Relaxed surfaces of Nb5Si4 (P41212)

Miller indices refer to the conventional cell with roughly a = 6.8 Å, c = 12.5 Å. A slab's termination, or an adsorbate's site, needn't be the most stable one. Unless it was free, the lattice is the bulk crystal's, which may come from another functional.

A (110) slab with Si2 beyond the crystal's formula (60 Nb and 50 Si atoms), relaxed in r2SCAN:
110
Lattice="9.5622 0 0 0 12.44 0 0 0 30.5902" pbc="T T F"
Si 1.552 0.891 8.131
Si 8.439 3.965 8.727
Si 4.314 4.175 8.74
Si 5.299 8.352 8.737
Si 1.113 8.547 8.701
Nb 0.008 6.243 8.988
Si 6.476 0.812 9.203
Nb 1.692 3.42 9.233
Nb 6.444 5.865 9.225
Nb 3.163 6.634 9.215
Si 3.124 11.716 9.189
Nb 7.954 8.949 9.296
Nb 4.102 1.629 9.687
Nb 8.897 1.612 9.813
Nb 0.761 10.902 9.792
Nb 5.467 10.852 9.755
Si 7.912 11.541 9.934
Si 1.722 0.942 10.45
Nb 6.415 3.153 10.379
Nb 3.163 9.348 10.362
Si 1.654 5.349 10.913
Si 7.931 7.111 10.974
Nb 8.833 4.694 11.241
Nb 0.761 7.8 11.234
Nb 4.074 4.668 11.269
Nb 5.507 7.812 11.273
Si 6.439 5.416 11.831
Si 3.137 7.067 11.818
Nb 9.52 0.015 12.129
Nb 6.433 0.371 12.109
Si 4.454 2.144 12.103
Si 8.289 2.333 12.148
Nb 7.95 9.745 12.089
Si 1.254 10.157 12.14
Si 5.145 10.323 12.127
Nb 1.603 2.831 12.192
Nb 3.168 12.071 12.184
Nb 6.363 3.471 13.645
Si 3.569 3.911 13.636
Si 0.352 8.428 13.632
Si 6.02 8.579 13.632
Nb 3.185 9.009 13.633
Si 9.201 4.074 13.653
Nb 1.646 5.839 13.692
Nb 4.782 6.245 13.704
Nb 7.942 6.655 13.702
Si 1.652 0.809 14.058
Si 7.887 11.674 14.054
Nb 0.691 10.891 14.536
Nb 4.038 1.559 14.569
Nb 8.856 1.594 14.552
Nb 5.51 10.926 14.576
Si 6.436 0.98 14.96
Si 3.112 11.503 14.97
Nb 1.628 3.137 15.299
Nb 7.934 9.357 15.292
Si 6.45 5.283 15.621
Si 3.126 7.2 15.63
Nb 4.052 4.706 16.014
Nb 0.706 7.814 16.038
Nb 5.524 7.779 16.021
Nb 8.871 4.671 16.054
Si 1.675 5.454 16.537
Si 7.91 7.029 16.532
Nb 4.78 0.025 16.886
Nb 1.621 0.435 16.888
Nb 3.199 9.691 16.945
Si 0.361 10.294 16.937
Nb 7.916 12.059 16.898
Si 9.211 2.208 16.958
Si 3.542 2.359 16.958
Nb 6.378 2.789 16.957
Si 5.994 10.131 16.954
Nb 6.395 5.851 18.406
Si 1.273 8.554 18.442
Nb 7.959 9.051 18.399
Nb 1.612 3.525 18.501
Si 8.309 3.937 18.45
Si 4.417 4.103 18.463
Nb 0.042 6.235 18.461
Nb 3.129 6.591 18.482
Si 5.108 8.364 18.487
Si 6.425 0.847 18.772
Si 3.123 11.636 18.759
Nb 4.055 1.592 19.317
Nb 0.729 10.914 19.349
Nb 5.489 10.888 19.321
Nb 8.801 1.58 19.356
Si 1.631 0.891 19.616
Si 7.908 11.569 19.677
Si 7.84 7.162 20.14
Nb 6.399 3.128 20.228
Nb 3.147 9.373 20.211
Si 1.65 5.321 20.657
Nb 4.095 4.632 20.835
Nb 8.801 4.682 20.798
Nb 0.665 7.832 20.777
Nb 5.46 7.849 20.904
Nb 1.608 2.729 21.294
Nb 6.399 0.414 21.376
Si 6.438 5.496 21.401
Si 3.086 7.032 21.387
Nb 7.87 9.64 21.357
Nb 3.118 12.085 21.365
Nb 9.554 0.023 21.602
Si 5.249 10.395 21.85
Si 4.264 2.132 21.853
Si 8.449 2.327 21.889
Si 1.123 10.185 21.863
Si 8.01 7.111 22.459

A (110) slab with Si6 beyond the crystal's formula (40 Nb and 38 Si atoms), relaxed in r2SCAN:
78
Lattice="9.5622 0 0 0 12.44 0 0 0 26.6347" pbc="T T F"
Si 7.309 7.358 7.81
Si 1.611 0.86 8.535
Si 8.025 11.596 8.512
Si 5.317 8.264 9.13
Si 1.163 8.512 9.142
Si 8.495 3.881 9.166
Si 4.293 4.105 9.165
Nb 9.489 6.242 9.301
Si 6.476 0.74 9.601
Nb 1.649 3.383 9.623
Nb 6.437 5.766 9.574
Nb 3.132 6.598 9.578
Nb 7.945 9.046 9.571
Si 3.142 11.674 9.611
Nb 8.9 1.491 10.143
Nb 4.126 1.576 10.125
Nb 5.509 10.817 10.141
Nb 0.719 10.943 10.122
Nb 6.428 3.087 10.785
Nb 3.15 9.323 10.75
Si 1.74 0.941 10.873
Si 7.876 11.497 10.862
Si 1.624 5.32 11.264
Si 7.909 7.121 11.332
Nb 0.73 7.753 11.639
Nb 4.04 4.616 11.692
Nb 8.814 4.668 11.664
Nb 5.499 7.786 11.672
Si 6.42 5.389 12.192
Si 3.119 7.021 12.167
Si 4.401 2.129 12.531
Si 8.345 2.295 12.53
Si 1.238 10.122 12.513
Si 5.156 10.273 12.526
Nb 6.388 0.395 12.588
Nb 3.187 12.03 12.617
Nb 0.026 12.43 12.566
Nb 1.583 2.803 12.662
Nb 7.966 9.62 12.664
Nb 6.378 3.4 13.971
Nb 1.594 5.81 14.018
Nb 7.955 6.615 14.047
Nb 3.198 9.023 13.973
Si 3.543 3.902 14.122
Si 9.187 4.053 14.109
Nb 4.755 6.21 14.069
Si 0.38 8.349 14.103
Si 5.998 8.515 14.105
Si 7.923 11.609 14.442
Si 1.662 0.801 14.468
Nb 0.742 10.836 14.943
Nb 4.051 1.533 14.996
Nb 8.844 1.566 14.963
Nb 5.529 10.888 14.971
Si 6.434 0.901 15.303
Si 3.157 11.54 15.371
Si 6.467 5.277 15.772
Si 3.042 7.161 15.762
Nb 7.915 9.307 15.85
Nb 1.631 3.103 15.884
Nb 8.834 4.597 16.493
Nb 4.062 4.723 16.512
Nb 5.443 7.711 16.492
Nb 0.655 7.796 16.51
Si 1.639 5.454 17.024
Si 7.868 6.96 17.034
Nb 3.132 9.603 17.011
Nb 1.649 0.378 17.057
Nb 6.399 2.826 17.064
Nb 7.906 11.986 17.061
Nb 4.854 0.022 17.333
Si 9.026 2.044 17.505
Si 3.618 2.292 17.493
Si 5.848 10.101 17.469
Si 0.488 10.325 17.469
Si 6.319 5.376 18.123
Si 3.17 7.08 18.1
Si 7.035 1.138 18.825

A (110) slab (50 Nb and 40 Si atoms), relaxed in r2SCAN:
90
Lattice="9.5622 0 0 0 12.44 0 0 0 25.9264" pbc="T T F"
Si 8.95 1.885 7.293
Si 3.584 2.318 7.303
Si 5.978 10.122 7.303
Si 0.612 10.555 7.293
Nb 4.781 0 7.532
Nb 1.612 0.57 7.796
Nb 6.325 2.498 7.785
Nb 3.237 9.942 7.785
Nb 7.95 11.87 7.796
Si 8.395 3.938 8.6
Si 4.342 4.201 8.614
Si 5.22 8.239 8.614
Si 1.167 8.502 8.6
Nb 0 6.22 8.969
Nb 1.652 3.344 9.078
Nb 7.91 9.096 9.078
Nb 6.433 5.782 9.177
Nb 3.129 6.658 9.177
Si 6.391 0.684 9.499
Si 3.171 11.757 9.499
Nb 8.806 1.563 9.893
Nb 4.022 1.694 9.86
Nb 5.54 10.746 9.86
Nb 0.756 10.877 9.893
Si 1.629 0.928 10.372
Si 7.933 11.512 10.372
Nb 6.411 3.127 10.528
Nb 3.151 9.313 10.528
Si 1.649 5.266 10.839
Si 7.913 7.174 10.839
Nb 4.071 4.596 11.248
Nb 8.823 4.66 11.201
Nb 0.739 7.78 11.201
Nb 5.491 7.844 11.248
Si 6.442 5.45 11.798
Si 3.121 6.99 11.798
Nb 6.413 0.381 12.228
Nb 1.612 2.75 12.235
Nb 7.95 9.69 12.235
Nb 3.149 12.059 12.228
Nb 0 0 12.253
Si 4.438 2.133 12.275
Si 8.333 2.318 12.257
Si 1.229 10.122 12.257
Si 5.125 10.307 12.275
Nb 6.393 3.47 13.691
Si 3.552 3.902 13.67
Si 9.219 4.087 13.652
Nb 1.632 5.839 13.698
Nb 4.781 6.22 13.673
Nb 7.93 6.601 13.698
Si 0.344 8.353 13.652
Si 6.011 8.538 13.67
Nb 3.169 8.97 13.691
Si 1.66 0.77 14.129
Si 7.902 11.67 14.129
Nb 4.042 1.56 14.725
Nb 8.852 1.624 14.678
Nb 0.71 10.816 14.678
Nb 5.52 10.88 14.725
Si 6.43 0.954 15.087
Si 3.132 11.486 15.087
Nb 1.63 3.093 15.398
Nb 7.932 9.347 15.398
Si 6.41 5.292 15.554
Si 3.152 7.148 15.554
Nb 4.025 4.657 16.034
Nb 5.538 7.783 16.034
Nb 8.803 4.526 16.067
Nb 0.759 7.914 16.067
Si 1.61 5.536 16.427
Si 7.952 6.904 16.427
Nb 1.652 0.438 16.749
Nb 7.91 12.002 16.749
Nb 6.433 2.876 16.849
Nb 3.129 9.565 16.849
Nb 4.781 0 16.957
Si 9.124 2.019 17.312
Si 3.614 2.282 17.326
Si 5.948 10.158 17.326
Si 0.439 10.421 17.312
Nb 1.544 3.722 18.141
Nb 6.393 5.65 18.13
Nb 3.169 6.79 18.13
Nb 8.018 8.718 18.141
Nb 0 6.22 18.395
Si 8.365 3.902 18.623
Si 4.169 4.335 18.634
Si 5.393 8.105 18.634
Si 1.197 8.538 18.623

A (110) slab with NbSi10 beyond the crystal's formula (56 Nb and 54 Si atoms), relaxed in r2SCAN:
110
Lattice="9.5622 0 0 0 12.44 0 0 0 29.1233" pbc="T T F"
Si 6.427 4.841 7.653
Si 2.994 7.272 7.702
Si 1.501 3.092 7.862
Si 8.137 9.592 7.899
Nb 8.827 4.704 8.232
Nb 4.034 4.804 8.216
Nb 0.509 7.833 8.214
Si 5.242 7.088 8.354
Si 1.625 5.48 8.532
Si 7.645 7.068 8.477
Si 6.01 10.184 8.743
Si 8.986 2.033 8.766
Si 3.631 2.258 8.752
Si 0.606 10.513 8.777
Nb 3.312 9.56 9.143
Nb 4.84 12.438 9.105
Nb 6.357 2.671 9.24
Nb 1.613 0.574 9.341
Nb 7.982 11.997 9.359
Si 5.242 8.385 10.43
Si 8.358 3.864 10.506
Si 4.396 4.016 10.509
Nb 9.495 6.26 10.5
Si 1.185 8.608 10.468
Nb 1.633 3.487 10.621
Nb 6.397 5.835 10.601
Nb 3.122 6.626 10.592
Nb 7.975 9.053 10.637
Si 3.145 11.639 10.897
Si 6.428 0.781 11.018
Nb 4.055 1.595 11.414
Nb 5.523 10.833 11.376
Nb 8.853 1.544 11.464
Nb 0.743 10.934 11.458
Si 1.678 0.958 11.909
Si 7.916 11.504 11.924
Nb 3.177 9.318 12.123
Nb 6.397 3.118 12.19
Si 1.643 5.311 12.482
Si 7.898 7.184 12.506
Nb 4.054 4.646 12.897
Nb 8.815 4.695 12.875
Nb 0.737 7.775 12.856
Nb 5.477 7.813 12.87
Si 6.429 5.457 13.396
Si 3.111 7.014 13.409
Nb 0.013 0.016 13.802
Nb 6.412 0.395 13.791
Si 4.408 2.155 13.833
Si 8.342 2.33 13.849
Nb 1.591 2.759 13.841
Si 1.246 10.129 13.825
Si 5.149 10.306 13.808
Nb 3.163 12.059 13.784
Nb 7.973 9.709 13.853
Nb 6.371 3.489 15.271
Si 3.536 3.909 15.299
Si 9.195 4.086 15.315
Nb 1.619 5.839 15.339
Nb 4.768 6.236 15.322
Nb 7.931 6.615 15.332
Si 0.373 8.375 15.291
Si 6.002 8.55 15.275
Nb 3.19 8.979 15.283
Si 1.67 0.794 15.714
Si 7.915 11.677 15.727
Nb 0.727 10.866 16.226
Nb 5.529 10.915 16.248
Nb 4.044 1.555 16.267
Nb 8.867 1.593 16.254
Si 6.446 0.964 16.617
Si 3.138 11.531 16.642
Nb 7.946 9.338 16.933
Nb 1.605 3.098 17
Si 6.428 5.284 17.199
Si 3.103 7.179 17.214
Nb 8.82 4.613 17.747
Nb 4.038 4.714 17.666
Nb 0.726 7.815 17.709
Nb 5.491 7.764 17.66
Si 7.915 7.001 18.105
Si 1.636 5.419 18.227
Nb 1.659 0.406 18.531
Nb 6.368 2.833 18.487
Nb 3.148 9.707 18.503
Nb 7.947 12.055 18.523
Nb 4.849 0.04 18.623
Si 5.985 10.084 18.617
Si 0.385 10.236 18.615
Si 9.102 2.165 18.693
Si 3.596 2.388 18.655
Nb 6.362 5.777 19.764
Nb 3.168 6.794 19.782
Nb 7.986 8.891 19.883
Nb 1.469 3.34 19.98
Nb 9.503 6.218 20.019
Si 4.175 4.293 20.347
Si 8.333 3.964 20.38
Si 5.358 8.253 20.357
Si 1.15 8.478 20.371
Si 6.699 0.848 20.646
Si 3.157 11.7 20.591
Si 9.101 0.868 20.77
Nb 4.272 1.613 20.909
Nb 5.516 10.924 20.891
Nb 0.747 11.024 20.907
Si 6.206 3.372 21.225
Si 3.28 9.312 21.261
Si 1.787 1.052 21.421
Si 7.916 11.061 21.471

A (110) slab with Si4 beyond the crystal's formula (60 Nb and 52 Si atoms), relaxed in r2SCAN:
112
Lattice="9.5622 0 0 0 12.44 0 0 0 31.4159" pbc="T T F"
Si 7.282 7.33 7.816
Si 8.044 11.569 8.547
Si 8.495 3.849 9.148
Si 5.299 8.243 9.122
Si 4.275 4.055 9.159
Si 1.167 8.483 9.151
Nb 9.457 6.236 9.311
Si 6.452 0.712 9.616
Nb 6.421 5.751 9.591
Nb 3.116 6.581 9.606
Nb 7.916 9.012 9.595
Si 3.103 11.621 9.623
Nb 1.612 3.48 9.707
Nb 5.479 10.8 10.102
Nb 8.813 1.513 10.221
Nb 4.11 1.567 10.178
Nb 0.68 10.837 10.228
Si 1.666 0.897 10.343
Nb 6.409 3.076 10.794
Nb 3.146 9.285 10.791
Si 7.844 11.496 10.877
Si 1.616 5.349 11.331
Si 7.9 7.101 11.366
Nb 8.804 4.642 11.649
Nb 0.72 7.754 11.633
Nb 4.04 4.616 11.688
Nb 5.491 7.765 11.668
Si 6.416 5.361 12.223
Si 3.119 7.013 12.221
Si 4.419 2.113 12.549
Nb 1.617 2.7 12.486
Si 5.123 10.286 12.512
Nb 3.141 12.06 12.533
Nb 6.4 0.382 12.615
Si 8.318 2.284 12.563
Si 1.274 10.104 12.563
Nb 0.054 12.422 12.552
Nb 7.967 9.631 12.65
Si 9.213 4.006 14.044
Si 5.987 8.526 14.045
Nb 3.202 8.955 14.034
Nb 6.378 3.43 14.06
Si 3.538 3.858 14.05
Nb 1.621 5.778 14.093
Nb 4.777 6.188 14.112
Nb 7.904 6.589 14.111
Si 0.364 8.358 14.059
Si 1.684 0.767 14.467
Si 7.916 11.631 14.485
Nb 4.061 1.509 14.996
Nb 8.88 1.542 14.956
Nb 0.715 10.842 14.972
Nb 5.529 10.882 14.981
Si 6.458 0.934 15.394
Si 3.133 11.454 15.365
Nb 1.626 3.075 15.713
Nb 7.936 9.295 15.703
Si 3.104 7.154 16.022
Si 6.429 5.234 16.051
Nb 8.847 4.622 16.444
Nb 4.033 4.662 16.435
Nb 5.501 7.729 16.42
Nb 0.683 7.762 16.46
Si 1.646 5.411 16.931
Si 7.878 6.987 16.949
Nb 1.658 0.369 17.305
Nb 7.941 11.998 17.322
Nb 4.785 12.408 17.304
Si 9.199 2.138 17.357
Si 3.576 2.306 17.371
Nb 6.36 2.735 17.382
Nb 3.184 9.65 17.356
Si 6.024 10.078 17.366
Si 0.349 10.226 17.372
Nb 1.596 3.411 18.766
Nb 3.162 6.602 18.801
Si 8.288 3.884 18.853
Si 4.44 4.066 18.904
Nb 6.421 5.84 18.883
Nb 9.508 6.202 18.863
Si 5.143 8.333 18.867
Si 1.244 8.504 18.853
Nb 7.946 8.92 18.93
Si 6.443 0.793 19.195
Si 3.146 11.581 19.193
Nb 4.071 1.545 19.748
Nb 5.522 10.836 19.727
Nb 8.842 1.534 19.783
Nb 0.758 10.862 19.767
Si 1.662 0.881 20.05
Si 7.947 11.569 20.085
Si 1.718 5.276 20.539
Nb 6.417 3.065 20.625
Nb 3.154 9.296 20.622
Si 7.896 7.117 21.073
Nb 8.882 4.617 21.188
Nb 0.749 7.734 21.194
Nb 5.452 7.787 21.238
Nb 4.083 4.58 21.314
Nb 7.951 9.7 21.708
Nb 6.447 0.361 21.81
Nb 1.646 2.792 21.821
Si 6.459 5.401 21.793
Si 3.11 6.932 21.799
Nb 3.142 11.971 21.825
Nb 0.105 0.016 22.105
Si 4.263 2.023 22.293
Si 8.395 2.263 22.264
Si 1.067 10.069 22.267
Si 5.287 10.275 22.257
Si 1.518 5.349 22.869
Si 2.28 1.11 23.6

A (110) slab (60 Nb and 48 Si atoms), relaxed in r2SCAN:
108
Lattice="9.5622 0 0 0 12.44 0 0 0 27.6706" pbc="T T F"
Si 8.438 3.93 7.258
Si 4.284 4.126 7.282
Si 5.278 8.314 7.282
Si 1.124 8.51 7.258
Nb 0 6.22 7.534
Si 6.454 0.774 7.774
Nb 1.626 3.522 7.843
Nb 6.421 5.83 7.777
Nb 3.141 6.61 7.777
Nb 7.936 8.918 7.843
Si 3.108 11.666 7.774
Nb 4.105 1.613 8.274
Nb 5.457 10.827 8.274
Nb 8.81 1.635 8.407
Nb 0.753 10.805 8.407
Si 1.644 0.926 8.452
Si 7.918 11.514 8.452
Nb 6.392 3.126 8.942
Nb 3.17 9.314 8.942
Si 1.64 5.362 9.519
Si 7.922 7.078 9.519
Nb 4.057 4.643 9.816
Nb 8.815 4.66 9.782
Nb 0.747 7.78 9.782
Nb 5.505 7.797 9.816
Si 6.426 5.393 10.379
Si 3.136 7.047 10.379
Nb 0 0 10.625
Nb 6.425 0.342 10.638
Nb 1.636 2.703 10.621
Nb 7.926 9.737 10.621
Nb 3.138 12.098 10.638
Si 4.431 2.121 10.663
Si 8.292 2.307 10.721
Si 1.27 10.133 10.721
Si 5.131 10.319 10.663
Nb 6.357 3.448 12.177
Si 3.54 3.881 12.172
Si 9.223 4.032 12.18
Nb 1.635 5.801 12.244
Nb 7.927 6.639 12.244
Si 0.339 8.408 12.18
Si 6.022 8.56 12.172
Nb 3.205 8.992 12.177
Nb 4.781 6.22 12.256
Si 1.664 0.789 12.567
Si 7.898 11.651 12.567
Nb 4.044 1.533 13.116
Nb 8.875 1.559 13.091
Nb 0.688 10.881 13.091
Nb 5.518 10.908 13.116
Si 6.447 0.962 13.497
Si 3.115 11.478 13.497
Nb 1.63 3.11 13.835
Nb 7.932 9.33 13.835
Si 6.447 5.258 14.174
Si 3.115 7.182 14.174
Nb 4.044 4.687 14.555
Nb 8.875 4.661 14.58
Nb 0.688 7.779 14.58
Nb 5.518 7.753 14.555
Si 1.664 5.431 15.103
Si 7.898 7.009 15.103
Nb 4.781 0 15.414
Nb 1.635 0.419 15.427
Nb 7.927 12.021 15.427
Si 9.223 2.188 15.491
Si 3.54 2.34 15.499
Nb 6.357 2.772 15.493
Nb 3.205 9.668 15.493
Si 6.022 10.101 15.499
Si 0.339 10.252 15.491
Si 8.292 3.913 16.949
Si 1.27 8.527 16.949
Nb 1.636 3.517 17.049
Si 4.431 4.099 17.007
Nb 6.425 5.878 17.032
Nb 0 6.22 17.045
Nb 3.138 6.562 17.032
Si 5.131 8.341 17.007
Nb 7.926 8.923 17.049
Si 6.426 0.827 17.292
Si 3.136 11.613 17.292
Nb 4.057 1.577 17.854
Nb 8.815 1.56 17.888
Nb 0.747 10.88 17.888
Nb 5.505 10.863 17.854
Si 1.64 0.858 18.152
Si 7.922 11.582 18.152
Nb 6.392 3.094 18.729
Nb 3.17 9.346 18.729
Si 1.644 5.294 19.218
Si 7.918 7.146 19.218
Nb 8.81 4.585 19.264
Nb 0.753 7.855 19.264
Nb 4.105 4.607 19.397
Nb 5.457 7.833 19.397
Nb 1.626 2.698 19.827
Nb 7.936 9.742 19.827
Nb 6.421 0.39 19.894
Si 6.454 5.446 19.897
Si 3.108 6.994 19.897
Nb 3.141 12.05 19.894
Nb 0 0 20.137
Si 4.284 2.094 20.389
Si 8.438 2.29 20.413
Si 1.124 10.15 20.413
Si 5.278 10.346 20.389

A (110) slab with Nb3Si14 beyond the crystal's formula (38 Nb and 42 Si atoms), relaxed in r2SCAN:
80
Lattice="9.5622 0 0 0 12.44 0 0 0 26.6347" pbc="T T F"
Si 3.088 2.616 7.581
Si 2.222 4.864 7.713
Si 1.531 1.003 8.539
Si 7.001 7.995 8.893
Si 4.724 8.439 8.913
Si 4.26 4.156 9.104
Si 1.306 8.587 9.112
Si 8.42 3.932 9.246
Nb 9.546 6.268 9.317
Nb 3.022 6.579 9.543
Si 6.516 0.812 9.583
Si 3.158 11.759 9.576
Nb 6.433 5.646 9.657
Nb 1.56 3.494 9.784
Si 8.632 9.242 9.872
Nb 4.126 1.632 10.004
Nb 5.458 10.849 10.029
Nb 0.819 10.992 10.209
Nb 8.891 1.624 10.315
Si 7.917 11.621 10.553
Nb 3.154 9.422 10.847
Si 1.766 1.048 10.916
Nb 6.423 3.103 10.892
Si 7.885 7.172 11.276
Si 1.579 5.38 11.408
Nb 5.447 7.806 11.499
Nb 0.712 7.823 11.623
Nb 3.993 4.636 11.66
Nb 8.771 4.717 11.755
Si 6.387 5.44 12.221
Si 3.114 7.056 12.152
Si 5.243 10.348 12.416
Nb 6.448 0.409 12.545
Si 4.419 2.141 12.5
Nb 0.007 0.044 12.582
Nb 8.025 9.732 12.581
Si 1.257 10.173 12.577
Nb 3.208 12.095 12.573
Si 8.311 2.353 12.693
Nb 1.469 2.859 12.783
Si 6.032 8.573 13.942
Nb 3.312 9.079 13.852
Nb 6.318 3.512 14.054
Si 3.524 3.953 14.058
Nb 1.573 5.875 14.062
Nb 4.774 6.264 14.052
Nb 7.895 6.629 14.09
Si 0.362 8.361 14.135
Si 9.1 4.128 14.218
Si 7.957 11.66 14.414
Si 1.667 0.836 14.483
Nb 5.572 10.937 14.879
Nb 4.069 1.603 15.012
Nb 0.788 10.856 14.975
Nb 8.897 1.586 15.136
Si 3.202 11.6 15.227
Si 6.458 0.952 15.359
Si 3.015 7.268 15.719
Nb 7.92 9.323 15.743
Nb 1.627 3.202 15.788
Si 6.427 5.401 16.082
Nb 5.453 7.844 16.32
Nb 3.962 4.772 16.426
Nb 8.885 4.629 16.605
Nb 0.655 7.852 16.631
Si 5.711 3.022 16.763
Nb 3.221 9.714 16.851
Nb 7.91 11.866 16.977
Nb 1.759 0.359 17.092
Si 1.623 5.539 17.058
Si 7.827 7.032 17.052
Nb 4.798 0.048 17.317
Si 5.924 10.152 17.389
Si 3.476 2.367 17.522
Si 0.521 10.376 17.531
Si 7.342 1.775 17.742
Si 0.057 2.219 17.722
Si 3.25 7.223 18.096
Si 2.559 11.084 18.922
Si 1.693 8.836 19.054

A (110) slab with Si14 beyond the crystal's formula (90 Nb and 86 Si atoms), relaxed in r2SCAN:
176
Lattice="9.5622 0 0 0 24.8801 0 0 0 26.6347" pbc="T T F"
Si 6.383 22.232 7.544
Si 3.135 2.664 7.585
Si 3.642 14.695 7.63
Si 2.225 4.896 7.739
Si 7.164 7.511 7.682
Si 6.106 9.956 7.652
Si 0.668 10.544 7.686
Si 8.993 14.304 7.655
Si 7.294 20 7.696
Nb 4.825 12.35 7.913
Nb 6.366 14.894 8.138
Nb 3.266 9.91 8.179
Nb 8.015 11.864 8.21
Nb 1.652 12.989 8.17
Si 7.962 23.931 8.407
Si 1.584 0.984 8.474
Si 8.426 16.331 8.973
Si 4.37 16.59 8.954
Si 5.224 20.683 9.049
Si 4.307 4.2 9.118
Si 5.152 8.202 9.093
Si 1.208 8.541 9.1
Si 1.169 20.975 9.097
Si 8.403 3.925 9.214
Nb 0.002 6.233 9.227
Nb 9.48 18.703 9.208
Nb 1.645 15.761 9.408
Si 6.463 0.758 9.541
Nb 6.466 18.238 9.466
Nb 3.087 19.06 9.518
Nb 6.484 5.857 9.551
Nb 3.051 6.607 9.564
Nb 8.01 9.062 9.552
Si 3.126 24.138 9.574
Nb 8.006 21.449 9.699
Nb 1.552 3.469 9.768
Si 3.212 11.731 9.885
Si 6.402 13.088 9.875
Nb 4.085 1.629 9.986
Nb 5.511 23.239 9.99
Nb 0.698 23.386 10.067
Nb 8.878 1.534 10.151
Nb 5.597 10.675 10.203
Nb 4.037 14.121 10.205
Nb 0.781 10.895 10.299
Nb 8.818 13.985 10.26
Si 1.648 13.37 10.731
Nb 6.405 3.099 10.807
Si 7.95 11.506 10.8
Nb 3.138 21.77 10.758
Si 7.868 23.949 10.802
Si 1.73 0.981 10.86
Nb 6.414 15.537 10.876
Nb 3.163 9.327 10.981
Si 1.627 17.707 11.136
Si 7.931 7.164 11.308
Si 7.93 19.522 11.315
Si 1.6 5.365 11.398
Nb 8.822 17.07 11.543
Nb 4.059 17.029 11.574
Nb 0.76 20.178 11.583
Nb 5.512 20.258 11.578
Nb 4.011 4.606 11.662
Nb 8.785 4.709 11.697
Nb 0.747 7.801 11.657
Nb 5.51 7.826 11.692
Si 6.426 17.844 12.132
Si 3.14 19.433 12.114
Si 6.403 5.432 12.165
Si 3.134 6.998 12.213
Nb 0.009 0.009 12.542
Nb 6.404 0.397 12.524
Si 4.374 2.106 12.46
Si 8.325 2.322 12.543
Si 1.223 22.572 12.475
Si 5.144 22.76 12.455
Si 5.168 10.303 12.634
Nb 3.158 12.079 12.597
Nb 0.021 12.451 12.633
Nb 6.428 12.837 12.627
Si 4.438 14.573 12.627
Si 8.333 14.753 12.627
Nb 1.613 15.203 12.563
Nb 7.994 22.091 12.627
Nb 3.146 24.461 12.567
Nb 1.514 2.804 12.747
Nb 7.954 9.688 12.702
Si 1.215 10.121 12.671
Nb 6.295 3.416 13.887
Nb 3.173 21.412 13.932
Nb 3.213 9.009 14.008
Si 3.552 16.347 14.008
Si 9.219 16.528 14.008
Nb 1.647 18.264 14.007
Nb 4.802 18.649 14.002
Nb 7.939 19.021 14.038
Si 0.387 20.797 14.001
Si 5.997 20.979 13.964
Si 3.544 3.898 14.092
Nb 1.622 5.823 14.111
Nb 4.791 6.211 14.093
Nb 7.928 6.639 14.068
Nb 6.394 15.897 14.072
Si 9.155 4.114 14.175
Si 0.362 8.34 14.18
Si 6.004 8.528 14.16
Si 7.915 24.102 14.422
Si 1.621 0.788 14.469
Si 7.921 11.667 14.521
Si 1.645 13.256 14.503
Nb 4.004 1.511 14.938
Nb 0.728 23.274 14.943
Nb 8.792 1.614 14.973
Nb 5.528 23.299 14.977
Nb 0.731 10.842 15.056
Nb 5.541 10.922 15.052
Nb 4.041 14.031 15.092
Nb 8.84 14.071 15.061
Si 6.382 0.855 15.236
Si 3.149 11.578 15.32
Si 3.15 23.936 15.326
Si 6.408 13.393 15.498
Nb 7.944 21.773 15.654
Nb 1.624 3.121 15.828
Si 6.511 5.239 15.775
Si 3.087 7.151 15.833
Nb 1.633 15.563 15.758
Si 3.169 19.594 15.835
Nb 7.92 9.33 15.877
Si 6.429 17.73 15.903
Nb 5.563 20.205 16.336
Nb 8.818 16.979 16.43
Nb 4.037 17.115 16.375
Nb 0.816 20.425 16.432
Nb 4.097 4.686 16.484
Nb 8.866 4.591 16.649
Nb 5.479 7.714 16.568
Nb 0.73 7.861 16.645
Si 7.993 19.369 16.75
Si 1.621 18.012 16.759
Nb 6.333 2.751 16.867
Nb 3.225 9.651 16.936
Nb 1.703 0.363 17.084
Si 1.681 5.462 17.094
Si 7.907 6.962 17.061
Nb 7.869 12.04 17.117
Nb 3.229 22.038 17.082
Nb 7.832 24.493 17.071
Nb 1.685 12.862 17.169
Nb 6.426 15.339 17.226
Si 3.622 2.295 17.421
Nb 4.699 12.398 17.426
Nb 4.783 24.867 17.408
Si 9.088 2.02 17.517
Si 5.95 10.125 17.538
Si 5.989 22.559 17.535
Si 0.371 22.898 17.541
Si 0.443 10.417 17.586
Si 9.151 14.51 17.681
Si 3.645 14.769 17.662
Si 6.365 5.236 18.16
Si 3.181 7.169 18.227
Nb 3.234 19.236 18.425
Nb 1.585 16.206 18.496
Nb 6.433 18.111 18.465
Nb 8.047 21.19 18.456
Nb 0.044 18.75 18.721
Si 7.006 1.324 18.896
Si 2.513 11.1 18.939
Si 5.45 20.556 18.949
Si 8.423 16.405 19.005
Si 4.212 16.796 18.98
Si 1.325 21.144 18.982
Si 2.383 23.589 18.952
Si 7.916 3.556 19.05
Si 1.602 8.868 19.091
